Relaxed crystal structures

TiTaC (P3m1), relaxed in r2SCAN:
{"group": "P3m1", "cell": {"a": 3.073, "c": 4.918}, "sites": [["Ti", "1a", 0, 0, 0], ["Ta", "1b", "1/3", "2/3", 0.4976], ["C", "1c", "2/3", "1/3", 0.241]]}

ScTa3C4 (Cmmm), relaxed in r2SCAN:
{"group": "Cmmm", "cell": {"a": 6.367, "b": 8.968, "c": 3.169}, "sites": [["Sc", "2a", 0, 0, 0], ["Ta", "2b", 0.5, 0, 0], ["Ta", "4f", 0.25, 0.25, 0.5], ["C", "4h", 0.2584, 0, 0.5], ["C", "4i", 0, 0.2531, 0]]}
